Relaxed structures from a DFT study of CH2NH adsorbed on Si-terminated hexagonal MoSi2(10-11)

They can include metastable forms and reference structures, such as a clean host or a free molecule. Learned potentials proposed many of the starting structures, and made any amorphous part.

A slab (CH3Mo18NSi42), relaxed in rev-vdW-DF2 with the first 27 atoms held:
65
Lattice="10.3614 0 0 -1.1248 10.3002 0 0 0 22.5" pbc="T T F"
Si 4.466 0.665 6
Si 9.451 2.389 6.018
Si 7.545 4.098 6
Si 2.169 5.822 6.018
Si 0.262 7.532 6
Si 5.248 9.255 6.018
Si 1.502 1.751 6.596
Si 4.58 5.184 6.596
Si 7.659 8.617 6.596
Si 7.383 1.099 7.139
Mo 5.476 2.832 7.148
Si 0.1 4.532 7.139
Mo 8.555 6.265 7.148
Si 3.179 7.965 7.139
Mo 1.273 9.699 7.148
Mo 9.818 0.487 7.717
Mo 2.536 3.92 7.717
Mo 5.614 7.354 7.717
Si 3.408 1.566 8.296
Mo 8.417 3.292 8.287
Si 6.487 4.999 8.296
Mo 1.134 6.726 8.287
Si -0.796 8.433 8.296
Mo 4.213 10.159 8.287
Si 0.491 2.657 8.839
Si 3.57 6.09 8.839
Si 6.649 9.524 8.839
Si 1.393 0.371 9.365
Si 6.354 2.111 9.431
Si 4.466 3.81 9.371
Si 9.432 5.536 9.423
Si 7.544 7.233 9.379
Si 2.159 8.971 9.425
Si 8.779 1.466 10.047
Si 1.486 4.921 10.072
Si 4.561 8.339 10.076
Mo 2.35 2.562 10.48
Mo 5.427 5.98 10.501
Mo 8.496 9.421 10.481
Si 4.279 0.851 10.574
Si 0.073 7.709 10.584
Si 7.343 4.229 10.664
Mo 9.811 3.634 11.129
Mo 6.705 0.192 11.162
Mo 2.498 7.08 11.177
Mo 5.214 3.03 11.623
Mo 8.348 6.491 11.622
Mo 1.046 9.935 11.605
Si 0.284 1.286 11.825
Si 3.363 4.724 11.816
Si 6.451 8.152 11.823
Si 0.394 5.832 12.215
Si 3.457 9.33 12.229
Si 7.732 2.295 12.291
Si 3.177 1.713 12.834
Si 1.495 3.455 12.818
Si 4.509 6.922 12.825
Si 9.397 8.608 12.831
Si 7.651 10.283 12.832
Si 6.402 5.535 12.944
N 6.058 3.846 13.579
C 7.232 3.024 14.002
H 5.315 3.848 14.286
H 7.995 3.616 14.534
H 6.885 2.203 14.647

A slab (CH3Mo18NSi42), relaxed in rev-vdW-DF2 with the first 27 atoms held:
65
Lattice="10.3614 0 0 -1.1248 10.3002 0 0 0 22.5" pbc="T T F"
Si 4.466 0.665 6
Si 9.451 2.389 6.018
Si 7.545 4.098 6
Si 2.169 5.822 6.018
Si 0.262 7.532 6
Si 5.248 9.255 6.018
Si 1.502 1.751 6.596
Si 4.58 5.184 6.596
Si 7.659 8.617 6.596
Si 7.383 1.099 7.139
Mo 5.476 2.832 7.148
Si 0.1 4.532 7.139
Mo 8.555 6.265 7.148
Si 3.179 7.965 7.139
Mo 1.273 9.699 7.148
Mo 9.818 0.487 7.717
Mo 2.536 3.92 7.717
Mo 5.614 7.354 7.717
Si 3.408 1.566 8.296
Mo 8.417 3.292 8.287
Si 6.487 4.999 8.296
Mo 1.134 6.726 8.287
Si -0.796 8.433 8.296
Mo 4.213 10.159 8.287
Si 0.491 2.657 8.839
Si 3.57 6.09 8.839
Si 6.649 9.524 8.839
Si 4.476 3.806 9.343
Si 1.387 0.364 9.37
Si 6.363 2.09 9.418
Si 9.438 5.558 9.421
Si 7.542 7.233 9.407
Si 2.158 8.955 9.43
Si 1.48 4.917 10.042
Si 8.763 1.485 10.111
Si 4.575 8.357 10.105
Mo 2.335 2.555 10.48
Mo 5.445 5.982 10.492
Mo 8.486 9.418 10.49
Si 4.259 0.816 10.562
Si 7.342 4.236 10.58
Si 0.059 7.692 10.614
Mo 9.824 3.641 11.067
Mo 6.702 0.215 11.218
Mo 2.517 7.057 11.173
Mo 5.201 3.024 11.556
Mo 1.04 9.917 11.607
Mo 8.384 6.436 11.668
Si 3.312 4.688 11.786
Si 0.31 1.3 11.853
Si 6.492 8.139 11.86
Si 0.44 5.792 12.222
Si 3.44 9.316 12.25
Si 7.596 2.539 12.359
Si 8.788 0.065 12.835
Si 3.207 1.702 12.823
Si 1.469 3.444 12.835
Si 4.546 6.943 12.832
Si 9.358 8.616 12.846
Si 5.761 4.961 12.909
N 7.483 5.117 13.521
C 8.002 3.746 13.877
H 9.079 3.801 14.09
H 7.585 5.742 14.329
H 7.477 3.371 14.775

A slab (CH3Mo18NSi42), relaxed in rev-vdW-DF2 with the first 27 atoms held:
65
Lattice="10.3614 0 0 -1.1248 10.3002 0 0 0 22.5" pbc="T T F"
Si 4.466 0.665 6
Si 9.451 2.389 6.018
Si 7.545 4.098 6
Si 2.169 5.822 6.018
Si 0.262 7.532 6
Si 5.248 9.255 6.018
Si 1.502 1.751 6.596
Si 4.58 5.184 6.596
Si 7.659 8.617 6.596
Si 7.383 1.099 7.139
Mo 5.476 2.832 7.148
Si 0.1 4.532 7.139
Mo 8.555 6.265 7.148
Si 3.179 7.965 7.139
Mo 1.273 9.699 7.148
Mo 9.818 0.487 7.717
Mo 2.536 3.92 7.717
Mo 5.614 7.354 7.717
Si 3.408 1.566 8.296
Mo 8.417 3.292 8.287
Si 6.487 4.999 8.296
Mo 1.134 6.726 8.287
Si -0.796 8.433 8.296
Mo 4.213 10.159 8.287
Si 0.491 2.657 8.839
Si 3.57 6.09 8.839
Si 6.649 9.524 8.839
Si 1.392 0.36 9.356
Si 6.358 2.116 9.4
Si 4.467 3.808 9.37
Si 9.438 5.551 9.434
Si 7.547 7.245 9.372
Si 2.151 8.949 9.437
Si 8.767 1.488 10.06
Si 1.477 4.912 10.068
Si 4.564 8.361 10.184
Mo 2.345 2.541 10.469
Mo 5.415 5.999 10.491
Mo 8.515 9.44 10.459
Si 4.272 0.798 10.617
Si 7.35 4.283 10.579
Si 0.076 7.709 10.597
Mo 6.737 0.251 11.097
Mo 9.782 3.64 11.162
Mo 2.532 7.021 11.246
Mo 5.269 3.022 11.596
Mo 8.306 6.508 11.623
Mo 1.016 9.931 11.591
Si 0.31 1.298 11.799
Si 3.327 4.594 11.776
Si 6.478 8.207 11.909
Si 7.681 2.418 12.205
Si 0.371 5.848 12.241
Si 3.302 9.25 12.319
Si 8.783 0.086 12.78
Si 3.192 1.712 12.819
Si 6.288 5.095 12.83
Si 9.361 8.609 12.832
Si 1.449 3.418 12.852
Si 4.449 6.586 12.897
N 5.403 8.102 13.54
C 4.434 9.179 13.878
H 4.938 10.127 14.12
H 6.011 7.846 14.328
H 3.828 8.858 14.745

A slab (CH3Mo18NSi42), relaxed in rev-vdW-DF2 with the first 27 atoms held:
65
Lattice="10.3614 0 0 -1.1248 10.3002 0 0 0 22.5" pbc="T T F"
Si 4.466 0.665 6
Si 9.451 2.389 6.018
Si 7.545 4.098 6
Si 2.169 5.822 6.018
Si 0.262 7.532 6
Si 5.248 9.255 6.018
Si 1.502 1.751 6.596
Si 4.58 5.184 6.596
Si 7.659 8.617 6.596
Si 7.383 1.099 7.139
Mo 5.476 2.832 7.148
Si 0.1 4.532 7.139
Mo 8.555 6.265 7.148
Si 3.179 7.965 7.139
Mo 1.273 9.699 7.148
Mo 9.818 0.487 7.717
Mo 2.536 3.92 7.717
Mo 5.614 7.354 7.717
Si 3.408 1.566 8.296
Mo 8.417 3.292 8.287
Si 6.487 4.999 8.296
Mo 1.134 6.726 8.287
Si -0.796 8.433 8.296
Mo 4.213 10.159 8.287
Si 0.491 2.657 8.839
Si 3.57 6.09 8.839
Si 6.649 9.524 8.839
Si 1.39 0.375 9.38
Si 6.373 2.106 9.419
Si 4.47 3.801 9.372
Si 9.442 5.551 9.419
Si 7.542 7.24 9.372
Si 2.147 8.951 9.427
Si 8.77 1.47 10.059
Si 1.479 4.914 10.077
Si 4.56 8.339 10.085
Si 4.291 0.817 10.513
Mo 5.42 5.989 10.476
Mo 8.49 9.419 10.48
Mo 2.343 2.544 10.594
Si 7.35 4.279 10.573
Si 0.077 7.701 10.592
Mo 9.741 3.638 11.14
Mo 6.707 0.185 11.169
Mo 2.51 7.027 11.228
Mo 5.281 3.024 11.606
Mo 8.342 6.486 11.604
Mo 1.056 9.898 11.608
Si 0.256 1.23 11.805
Si 3.468 4.723 11.772
Si 6.474 8.141 11.829
Si 7.682 2.41 12.208
Si 3.441 9.339 12.244
Si 0.342 5.843 12.265
Si 1.305 3.524 12.707
Si 3.465 1.581 12.809
Si 6.324 5.146 12.819
Si 4.601 6.876 12.84
Si 9.373 8.598 12.825
Si 8.767 0.005 12.851
N 1.649 3.039 14.311
C 2.76 2.125 14.541
H 2.424 1.206 15.055
H 3.565 2.589 15.139
H 1.146 3.387 15.128

A slab (CH3Mo18NSi42), relaxed in rev-vdW-DF2 with the first 27 atoms held:
65
Lattice="10.3614 0 0 -1.1248 10.3002 0 0 0 22.5" pbc="T T F"
Si 4.466 0.665 6
Si 9.451 2.389 6.018
Si 7.545 4.098 6
Si 2.169 5.822 6.018
Si 0.262 7.532 6
Si 5.248 9.255 6.018
Si 1.502 1.751 6.596
Si 4.58 5.184 6.596
Si 7.659 8.617 6.596
Si 7.383 1.099 7.139
Mo 5.476 2.832 7.148
Si 0.1 4.532 7.139
Mo 8.555 6.265 7.148
Si 3.179 7.965 7.139
Mo 1.273 9.699 7.148
Mo 9.818 0.487 7.717
Mo 2.536 3.92 7.717
Mo 5.614 7.354 7.717
Si 3.408 1.566 8.296
Mo 8.417 3.292 8.287
Si 6.487 4.999 8.296
Mo 1.134 6.726 8.287
Si -0.796 8.433 8.296
Mo 4.213 10.159 8.287
Si 0.491 2.657 8.839
Si 3.57 6.09 8.839
Si 6.649 9.524 8.839
Si 1.394 0.369 9.368
Si 6.379 2.096 9.423
Si 4.473 3.793 9.402
Si 9.432 5.532 9.423
Si 7.544 7.238 9.371
Si 2.172 8.972 9.413
Si 8.765 1.476 10.053
Si 1.463 4.91 10.056
Si 4.576 8.34 10.077
Mo 2.363 2.553 10.504
Mo 5.416 5.972 10.494
Mo 8.503 9.425 10.485
Si 4.273 0.834 10.58
Si 7.358 4.258 10.611
Si 0.065 7.695 10.564
Mo 6.71 0.186 11.158
Mo 9.798 3.617 11.164
Mo 2.495 7.083 11.16
Mo 8.355 6.492 11.601
Mo 1.046 9.908 11.61
Mo 5.292 3.06 11.724
Si 3.334 4.728 11.733
Si 0.223 1.246 11.807
Si 6.475 8.14 11.86
Si 7.722 2.357 12.227
Si 0.378 5.87 12.24
Si 3.472 9.255 12.215
Si 1.451 3.553 12.837
Si 6.356 5.298 12.818
Si 4.554 6.902 12.839
Si 9.379 8.591 12.819
Si 2.685 1.587 12.94
Si 7.62 10.293 12.87
N 4.386 2.05 13.501
H 4.99 1.244 13.716
C 4.835 3.278 14.005
H 4.056 3.971 14.327
H 5.689 3.207 14.684
